Relaxed point defects in Sc4Zr5W2C8 (C2/m)

Each is one defect in a periodic cell, named by the atoms that it adds and removes. Nearby atoms may have rearranged, and its site needn't be the most stable one. Unless it was free, the lattice is the bulk crystal's, which may come from another functional.

One interstitial He atom (C24HeSc12W6Zr15), relaxed in r2SCAN with the lattice free:
58
Lattice="2.5073 -0.0013 -10.6645 5.9092 4.926 10.8166 11.8181 0.003 21.6319" pbc="T T T"
W 5.818 1.612 -2.862
C 4.373 1.614 -1.317
Sc 2.888 1.611 0.4
Zr 5.187 1.616 2.746
Sc 8.213 3.254 2.836
C 3.358 1.615 4.014
C 6.246 3.257 4.002
C 9.061 1.614 4.072
C 9.061 4.899 4.077
Zr 4.347 3.258 5.38
Zr 7.128 1.615 5.471
Zr 7.13 4.897 5.47
Zr 9.91 3.258 5.564
C 5.196 1.616 6.87
C 10.898 1.615 6.929
C 8.011 3.257 6.936
C 10.898 4.897 6.929
W 11.731 3.255 7.957
Sc 6.05 3.257 8.108
Zr 9.069 1.614 8.196
Zr 9.07 4.898 8.202
C 10.263 3.257 9.498
Sc 11.369 1.62 10.543
Sc 11.399 4.891 10.544
He 14.298 1.614 10.925
Sc 8.767 3.265 11.215
C 9.884 1.616 12.26
C 9.902 4.899 12.261
Zr 11.096 3.258 13.557
Sc 14.119 1.623 13.667
Sc 14.116 4.899 13.65
W 8.439 1.618 13.804
W 8.435 4.902 13.802
C 12.154 1.617 14.819
C 9.268 3.259 14.83
C 12.155 4.899 14.822
C 14.972 3.26 14.897
Zr 10.256 1.616 16.194
Zr 10.256 4.898 16.195
Zr 13.036 3.259 16.288
Zr 15.819 1.617 16.381
Zr 15.819 4.898 16.379
C 11.105 3.258 17.683
C 16.81 3.258 17.744
C 13.92 1.616 17.755
C 13.92 4.899 17.757
W 17.638 4.901 18.776
Sc 11.956 1.61 18.907
Sc 11.953 4.903 18.923
Zr 14.983 3.26 19.013
C 16.174 4.897 20.312
Sc 17.306 3.259 21.36
Sc 14.678 4.9 22.031
C 15.811 3.262 23.078
Zr 17.001 4.899 24.377
W 14.346 3.258 24.615
C 15.174 4.901 25.647
C 17.012 4.899 28.495
